Relaxed crystal structures

SiC (R3m), relaxed in r2SCAN:
{"group": "R3m", "cell": {"a": 3.078, "c": 68.004}, "sites": [["Si", "3a", 0, 0, 0], ["Si", "3a", 0, 0, 0.0741], ["Si", "3a", 0, 0, 0.1482], ["Si", "3a", 0, 0, 0.2223], ["Si", "3a", 0, 0, 0.2963], ["Si", "3a", 0, 0, 0.4445], ["Si", "3a", 0, 0, 0.5926], ["Si", "3a", 0, 0, 0.7037], ["Si", "3a", 0, 0, 0.8519], ["C", "3a", 0, 0, 0.0278], ["C", "3a", 0, 0, 0.1019], ["C", "3a", 0, 0, 0.1759], ["C", "3a", 0, 0, 0.25], ["C", "3a", 0, 0, 0.3241], ["C", "3a", 0, 0, 0.4723], ["C", "3a", 0, 0, 0.6205], ["C", "3a", 0, 0, 0.7316], ["C", "3a", 0, 0, 0.8797]]}

KC2N3 (P21/c), relaxed in r2SCAN:
{"group": "P2_1/c", "cell": {"a": 3.743, "b": 11.939, "c": 24.527, "beta": 94.93}, "sites": [["K", "4e", 0.0807, 0.1501, 0.0146], ["K", "4e", 0.1332, 0.5882, 0.0992], ["K", "4e", 0.3879, 0.0008, 0.2442], ["C", "4e", 0.0341, 0.7193, 0.7932], ["C", "4e", 0.2206, 0.2438, 0.2924], ["C", "4e", 0.2364, 0.6405, 0.3507], ["C", "4e", 0.2628, 0.6779, 0.8795], ["C", "4e", 0.4345, 0.0104, 0.9027], ["C", "4e", 0.4647, 0.6288, 0.9669], ["N", "4e", 0.0912, 0.6703, 0.3008], ["N", "4e", 0.1196, 0.182, 0.7557], ["N", "4e", 0.1205, 0.6394, 0.8309], ["N", "4e", 0.2935, 0.529, 0.357], ["N", "4e", 0.3239, 0.7131, 0.392], ["N", "4e", 0.327, 0.1819, 0.3273], ["N", "4e", 0.3458, 0.5979, 0.9183], ["N", "4e", 0.4266, 0.1486, 0.4876], ["N", "4e", 0.4382, 0.5547, 0.5574]]}
